Relaxed crystal structures

NaMn3O4 (Pm-3m), relaxed in r2SCAN:
{"group": "Pm-3m", "cell": {"a": 4.346}, "sites": [["Na", "1a", 0, 0, 0], ["Mn", "3c", 0, 0.5, 0.5], ["O", "1b", 0.5, 0.5, 0.5], ["O", "3d", 0.5, 0, 0]]}

Mn5GeO8 (Imm2), relaxed in r2SCAN:
{"group": "Imm2", "cell": {"a": 6.1, "b": 6.18, "c": 8.217}, "sites": [["Mn", "2a", 0, 0, 0], ["Mn", "4c", 0.2535, 0, 0.3818], ["Mn", "4d", 0, 0.26, 0.636], ["Ge", "2b", 0, 0.5, 0.2655], ["O", "4c", 0.2572, 0, 0.6415], ["O", "4c", 0.2684, 0, 0.1355], ["O", "4d", 0, 0.2593, 0.3904], ["O", "4d", 0, 0.2637, 0.866]]}

Mn5FeO8 (R-3), relaxed in r2SCAN:
{"group": "R-3", "cell": {"a": 6.01, "c": 14.66}, "sites": [["Fe", "3b", 0, 0, 0.5], ["Mn", "9e", 0.5, 0, 0], ["Mn", "6c", 0, 0, 0.1267], ["O", "6c", 0, 0, 0.2686], ["O", "18f", 0.2162, 0.8561, 0.0823]]}

LaMn6GeO12 (P-1), relaxed in r2SCAN:
{"group": "P-1", "cell": {"a": 6.447, "b": 6.468, "c": 6.48, "alpha": 109.82, "beta": 109.49, "gamma": 108.94}, "sites": [["La", "1a", 0, 0, 0], ["Mn", "1b", 0, 0, 0.5], ["Mn", "1c", 0, 0.5, 0], ["Mn", "1d", 0.5, 0, 0], ["Mn", "1e", 0.5, 0.5, 0], ["Mn", "1f", 0.5, 0, 0.5], ["Mn", "1g", 0, 0.5, 0.5], ["Ge", "1h", 0.5, 0.5, 0.5], ["O", "2i", 0.1374, 0.8316, 0.3253], ["O", "2i", 0.1879, 0.3294, 0.4747], ["O", "2i", 0.1897, 0.6959, 0.8679], ["O", "2i", 0.2984, 0.1381, 0.816], ["O", "2i", 0.3302, 0.4857, 0.191], ["O", "2i", 0.4767, 0.1807, 0.3202]]}

LaMn6SiO12 (R-3), relaxed in r2SCAN:
{"group": "R-3", "cell": {"a": 10.443, "c": 6.447}, "sites": [["La", "3a", 0, 0, 0], ["Mn", "9e", 0.5, 0, 0], ["Mn", "9d", 0.5, 0, 0.5], ["Si", "3b", 0, 0, 0.5], ["O", "18f", 0.2229, 0.2691, 0.0868], ["O", "18f", 0.3354, 0.5273, 0.3288]]}

LaMn6VO12 (R-3), relaxed in r2SCAN:
{"group": "R-3", "cell": {"a": 10.566, "c": 6.468}, "sites": [["La", "3a", 0, 0, 0], ["Mn", "9e", 0.5, 0, 0], ["Mn", "9d", 0.5, 0, 0.5], ["V", "3b", 0, 0, 0.5], ["O", "18f", 0.2193, 0.2711, 0.0821], ["O", "18f", 0.345, 0.5216, 0.3459]]}

NaMn3O4 (Pm-3m), relaxed in PBE+U:
{"group": "Pm-3m", "cell": {"a": 4.452}, "sites": [["Na", "1a", 0, 0, 0], ["Mn", "3c", 0, 0.5, 0.5], ["O", "1b", 0.5, 0.5, 0.5], ["O", "3d", 0.5, 0, 0]]}
